Relaxed structures: Pmc21 ScAlN2(010) [wurtzite (10-10)] on P-1 HfZrO4(001) [baddeleyite (001)]

3 cells of ScAlN2(010) on 2 of HfZrO4(001), with [001] along [100]; the film is strained by +4.3% and +3.7% in the plane and −3.9% along its normal. The learned potential PET-MAD placed the film on the substrate, for up to three pairs of terminations. DFT then relaxed up to 6 Å on each side of the interface, with the rest of the substrate held and the rest of the film rigid, and the same atoms of each slab alone.

The strained slab of Pmc21 ScAlN2(010) [wurtzite (10-10)] alone (24 Al, 48 N and 24 Sc atoms), relaxed in r2SCAN+rVV10:
96
Lattice="5.1182 0 0 0.0249 10.3871 0 0 0 33.6" pbc="T T F"
N 1.37 2.49 6.62
Sc 3.39 2.491 6.582
N 1.379 5.952 6.62
Sc 3.399 5.954 6.581
N 1.387 9.415 6.62
Sc 3.407 9.416 6.581
Al 0.855 0.76 7.345
Al 0.863 4.222 7.345
Al 0.872 7.685 7.345
N 4.042 0.759 7.453
N 4.05 4.222 7.453
N 4.059 7.684 7.452
N 1.48 0.759 9.146
N 1.489 4.222 9.146
N 1.497 7.684 9.146
Al 3.359 0.759 9.235
Al 3.368 4.222 9.235
Al 3.376 7.684 9.234
Sc 0.89 2.491 10.092
N 3.83 2.49 10.057
Sc 0.899 5.954 10.092
N 3.838 5.952 10.057
Sc 0.907 9.416 10.092
N 3.847 9.414 10.057
Sc 3.447 2.49 12.147
Sc 3.455 5.952 12.147
Sc 3.463 9.414 12.147
N 1.264 2.49 12.178
N 1.272 5.953 12.178
N 1.28 9.415 12.178
Al 0.809 0.755 13.031
Al 0.817 4.217 13.031
Al 0.826 7.679 13.031
N 4.043 0.757 13.134
N 4.051 4.219 13.134
N 4.059 7.682 13.134
N 1.483 0.758 14.781
N 1.492 4.22 14.781
N 1.5 7.683 14.781
Al 3.369 0.754 14.885
Al 3.378 4.216 14.885
Al 3.386 7.679 14.885
N 3.822 2.492 15.738
N 3.83 5.954 15.738
N 3.839 9.417 15.738
Sc 0.889 2.49 15.77
Sc 0.898 5.952 15.77
Sc 0.906 9.414 15.77
Sc 3.447 2.49 17.831
Sc 3.455 5.952 17.831
Sc 3.463 9.414 17.831
N 1.264 2.49 17.863
N 1.272 5.953 17.863
N 1.28 9.415 17.863
Al 0.809 0.755 18.715
Al 0.817 4.217 18.715
Al 0.826 7.679 18.715
N 4.043 0.757 18.818
N 4.051 4.219 18.818
N 4.059 7.682 18.818
N 1.483 0.758 20.466
N 1.492 4.22 20.466
N 1.5 7.683 20.466
Al 3.369 0.754 20.569
Al 3.378 4.216 20.569
Al 3.386 7.679 20.569
N 3.822 2.492 21.423
N 3.83 5.954 21.423
N 3.839 9.417 21.423
Sc 0.889 2.49 21.454
Sc 0.898 5.952 21.454
Sc 0.906 9.414 21.454
N 1.271 2.49 23.546
Sc 3.451 2.493 23.511
N 1.279 5.953 23.546
Sc 3.46 5.955 23.511
N 1.287 9.415 23.546
Sc 3.468 9.418 23.511
Al 0.812 0.761 24.358
Al 0.82 4.223 24.358
Al 0.828 7.686 24.358
N 4.054 0.761 24.456
N 4.062 4.223 24.456
N 4.071 7.686 24.456
N 1.496 0.76 26.134
N 1.505 4.222 26.134
N 1.513 7.685 26.134
Al 3.424 0.76 26.256
Al 3.432 4.222 26.256
Al 3.441 7.684 26.256
Sc 0.828 2.493 26.988
N 3.926 2.489 26.981
Sc 0.836 5.955 26.988
N 3.934 5.951 26.981
Sc 0.844 9.417 26.988
N 3.942 9.414 26.981

The interface (24 Al, 16 Hf, 48 N, 64 O, 24 Sc and 16 Zr atoms), relaxed in r2SCAN+rVV10:
192
Lattice="5.1182 0 0 0.0249 10.3871 0 0 0 56" pbc="T T F"
O 3.239 4.133 6.717
O 3.251 9.326 6.717
O 0.469 1.612 7.037
O 0.481 6.806 7.037
Hf 2.005 2.866 7.641
Hf 2.018 8.06 7.641
Zr 4.379 0.219 7.845
Zr 4.391 5.413 7.845
O 0.769 4.178 8.381
O 0.782 9.371 8.381
O 2.803 1.336 8.777
O 2.816 6.529 8.777
O 3.156 3.843 9.299
O 3.169 9.036 9.299
O 5.11 0.973 9.816
O 5.123 6.166 9.816
Zr 1.675 5.004 10.21
Zr 1.688 10.198 10.21
Hf 3.931 2.415 10.593
Hf 3.944 7.608 10.593
O 0.477 3.546 10.957
O 0.489 8.74 10.957
O 2.356 1.329 11.543
O 2.368 6.522 11.543
O 2.816 3.974 11.86
O 2.829 9.168 11.86
O 4.668 1.769 12.531
O 4.68 6.963 12.531
Hf 1.277 2.839 12.809
Hf 1.289 8.033 12.809
Zr 3.487 0.25 13.236
Zr 3.499 5.444 13.236
O 0.108 4.355 13.512
O 0.121 9.549 13.512
O 1.907 1.379 14.224
O 1.92 6.573 14.224
O 2.418 3.871 14.44
O 2.43 9.064 14.44
O 4.216 0.894 15.152
O 4.229 6.088 15.152
Zr 0.838 4.999 15.427
Zr 0.851 10.193 15.427
Hf 3.048 2.41 15.855
Hf 3.06 7.604 15.855
O 4.775 3.48 16.132
O 4.788 8.674 16.132
O 1.483 1.296 16.836
O 1.496 6.489 16.836
O 1.979 3.943 17.052
O 1.992 9.136 17.052
O 3.805 1.758 17.755
O 3.818 6.952 17.755
Hf 0.415 2.828 18.032
Hf 0.427 8.021 18.032
Zr 2.624 0.239 18.46
Zr 2.637 5.433 18.46
O 4.364 4.344 18.736
O 4.377 9.538 18.736
O 1.045 1.368 19.448
O 1.057 6.561 19.448
O 1.555 3.859 19.664
O 1.568 9.053 19.664
O 3.354 0.883 20.376
O 3.366 6.077 20.376
Zr 5.094 4.988 20.651
Zr 5.106 10.182 20.651
Hf 2.185 2.399 21.079
Hf 2.198 7.593 21.079
O 3.913 3.469 21.356
O 3.925 8.663 21.356
O 0.646 1.283 22.006
O 0.643 6.481 22.027
O 1.102 3.939 22.355
O 1.121 9.121 22.352
O 2.959 1.722 22.96
O 2.956 6.916 22.961
Hf 4.662 2.811 23.278
Hf 4.653 7.986 23.265
Zr 1.77 0.252 23.68
Zr 1.747 5.464 23.736
O 3.468 4.292 24.012
O 3.548 9.524 23.996
O 0.202 1.303 24.486
O 0.166 6.534 24.546
O 0.754 3.877 25.178
O 0.847 9.074 25.213
O 2.534 1.028 25.636
O 2.516 6.258 25.646
Zr 4.222 5.105 25.816
Zr 4.301 10.3 25.809
Hf 1.575 2.452 26.582
Hf 1.441 7.695 26.637
O 3.499 8.749 26.797
O 4.975 1.366 27.011
O 3.347 3.676 26.993
O 5.024 6.354 27.177
N 1.498 8.64 28.604
N 1.779 2.005 28.687
Sc 3.939 2.023 28.695
Sc 3.777 8.749 28.828
Sc 3.856 5.36 28.863
N 1.825 5.39 29.069
Al 1.164 0.185 29.508
N 4.395 0.179 29.656
Al 1.295 3.699 29.713
Al 1.161 7.02 29.737
N 4.52 3.625 29.823
N 4.393 7.094 29.864
N 1.855 0.157 31.262
Al 3.745 0.181 31.447
N 1.9 3.581 31.488
N 1.846 7.144 31.496
Al 3.782 3.607 31.551
Al 3.733 7.105 31.586
Sc 1.278 1.855 32.383
N 4.223 1.858 32.362
Sc 1.284 5.356 32.404
N 4.22 5.355 32.389
Sc 1.268 8.873 32.395
N 4.213 8.869 32.366
Sc 3.828 1.899 34.449
Sc 3.836 5.362 34.449
Sc 3.844 8.824 34.449
N 1.645 1.9 34.481
N 1.653 5.362 34.481
N 1.662 8.825 34.481
Al 1.19 0.164 35.334
Al 1.199 3.627 35.334
Al 1.207 7.089 35.334
N 4.424 0.167 35.437
N 4.432 3.629 35.437
N 4.44 7.091 35.437
N 1.864 0.168 37.084
N 1.873 3.63 37.084
N 1.881 7.092 37.084
Al 3.751 0.163 37.188
Al 3.759 3.626 37.188
Al 3.767 7.088 37.188
N 4.203 1.902 38.041
N 4.212 5.364 38.041
N 4.22 8.826 38.041
Sc 1.27 1.899 38.072
Sc 1.279 5.362 38.072
Sc 1.287 8.824 38.072
Sc 3.828 1.899 40.134
Sc 3.836 5.362 40.134
Sc 3.844 8.824 40.134
N 1.645 1.9 40.165
N 1.653 5.362 40.165
N 1.662 8.825 40.165
Al 1.19 0.164 41.018
Al 1.199 3.627 41.018
Al 1.207 7.089 41.018
N 4.424 0.167 41.121
N 4.432 3.629 41.121
N 4.44 7.091 41.121
N 1.864 0.168 42.768
N 1.873 3.63 42.768
N 1.881 7.092 42.768
Al 3.751 0.163 42.872
Al 3.759 3.626 42.872
Al 3.767 7.088 42.872
N 4.203 1.902 43.725
N 4.212 5.364 43.725
N 4.22 8.826 43.725
Sc 1.27 1.899 43.757
Sc 1.279 5.362 43.757
Sc 1.287 8.824 43.757
N 1.652 1.9 45.849
Sc 3.833 1.903 45.813
N 1.66 5.362 45.849
Sc 3.841 5.365 45.813
N 1.669 8.825 45.849
Sc 3.849 8.827 45.813
Al 1.193 0.17 46.661
Al 1.201 3.633 46.661
Al 1.21 7.095 46.661
N 4.435 0.171 46.759
N 4.444 3.633 46.759
N 4.452 7.096 46.759
N 1.877 0.17 48.437
N 1.886 3.632 48.437
N 1.894 7.094 48.437
Al 3.805 0.169 48.559
Al 3.814 3.632 48.559
Al 3.822 7.094 48.559
Sc 1.209 1.902 49.291
N 4.307 1.899 49.284
Sc 1.217 5.365 49.291
N 4.315 5.361 49.284
Sc 1.226 8.827 49.291
N 4.324 8.823 49.284
